Relaxed structures: Ir(111) on BaF2(110) (fluorite structure)

The metal film is strained to fit the substrate, and the learned potential PET-MAD placed it. DFT then relaxed the substrate's upper half and the film's two nearest planes, with the rest of the film rigid.

The substrate's slab alone (16 Ba and 32 F atoms), relaxed in r2SCAN+rVV10:
48
Lattice="4.3568 6.1615 0 -13.0705 6.1615 0 0 0 27.227" pbc="T T F"
Ba -0.001 0 5.547
F -2.178 1.425 5.513
F -6.533 4.732 5.5
F -2.176 4.732 5.5
F 2.181 4.732 5.5
Ba -8.714 6.162 5.547
Ba -4.357 6.162 5.547
Ba -0.001 6.162 5.547
F -10.891 7.587 5.513
F -6.535 7.587 5.513
F -2.178 7.587 5.513
F -6.533 10.894 5.5
F 0 1.54 7.596
Ba -6.535 3.081 7.596
Ba -2.178 3.081 7.596
Ba 2.178 3.081 7.596
F -8.714 4.621 7.596
F -4.357 4.621 7.596
F 0 4.621 7.596
F -8.714 7.702 7.596
F -4.357 7.702 7.596
F 0 7.702 7.596
Ba -6.535 9.242 7.596
F -8.714 10.783 7.596
F -2.177 1.546 9.793
F -6.533 4.618 9.793
F -2.176 4.618 9.793
F 2.18 4.618 9.793
F -10.89 7.707 9.793
F -6.533 7.707 9.793
F -2.177 7.707 9.793
F -6.533 10.78 9.793
Ba 0.002 0.001 9.851
Ba -8.712 6.162 9.851
Ba -4.355 6.162 9.851
Ba 0.002 6.162 9.851
Ba -6.533 3.082 11.842
Ba -2.176 3.082 11.842
Ba 2.181 3.082 11.842
Ba -6.533 9.244 11.842
F 0.003 1.646 11.905
F -8.711 4.519 11.905
F -4.354 4.519 11.905
F 0.002 4.519 11.905
F -8.711 7.807 11.905
F -4.354 7.807 11.905
F 0.003 7.807 11.905
F -8.711 10.68 11.905

The strained film alone (64 Ir atoms), relaxed in r2SCAN+rVV10:
64
Lattice="4.3568 6.1615 0 -13.0705 6.1615 0 0 0 27.227" pbc="T T F"
Ir 0.577 0.84 14.268
Ir -4.052 1.995 14.268
Ir -1.329 2.765 14.268
Ir 1.394 3.536 14.268
Ir -5.959 3.921 14.268
Ir -3.236 4.691 14.268
Ir -10.588 5.076 14.268
Ir -0.512 5.461 14.268
Ir -7.865 5.846 14.268
Ir 2.211 6.231 14.268
Ir -5.142 6.616 14.268
Ir -2.419 7.387 14.268
Ir -9.771 7.772 14.268
Ir -7.048 8.542 14.268
Ir -4.325 9.312 14.268
Ir -8.954 10.467 14.268
Ir -0.983 1.206 16.405
Ir -2.889 3.131 16.405
Ir -0.166 3.901 16.405
Ir -7.518 4.287 16.405
Ir 2.557 4.672 16.405
Ir -4.795 5.057 16.405
Ir -2.072 5.827 16.405
Ir -9.425 6.212 16.405
Ir 0.651 6.597 16.405
Ir -6.701 6.982 16.405
Ir -3.978 7.752 16.405
Ir -11.331 8.137 16.405
Ir -1.255 8.522 16.405
Ir -8.608 8.908 16.405
Ir -5.885 9.678 16.405
Ir -7.791 11.603 16.405
Ir -2.542 1.573 18.557
Ir 0.181 2.343 18.557
Ir -4.448 3.499 18.557
Ir -1.725 4.269 18.557
Ir -9.077 4.654 18.557
Ir 0.998 5.039 18.557
Ir -6.354 5.424 18.557
Ir 3.721 5.809 18.557
Ir -3.631 6.194 18.557
Ir -10.983 6.579 18.557
Ir -0.908 6.964 18.557
Ir -8.26 7.349 18.557
Ir -5.537 8.12 18.557
Ir -2.814 8.89 18.557
Ir -10.166 9.275 18.557
Ir -7.443 10.045 18.557
Ir 0.544 0.803 20.771
Ir -4.085 1.958 20.771
Ir -1.362 2.728 20.771
Ir 1.361 3.498 20.771
Ir -5.991 3.884 20.771
Ir -3.268 4.654 20.771
Ir -10.62 5.039 20.771
Ir -0.545 5.424 20.771
Ir -7.897 5.809 20.771
Ir 2.178 6.194 20.771
Ir -5.174 6.579 20.771
Ir -2.451 7.349 20.771
Ir -9.803 7.735 20.771
Ir -7.08 8.505 20.771
Ir -4.357 9.275 20.771
Ir -8.986 10.43 20.771
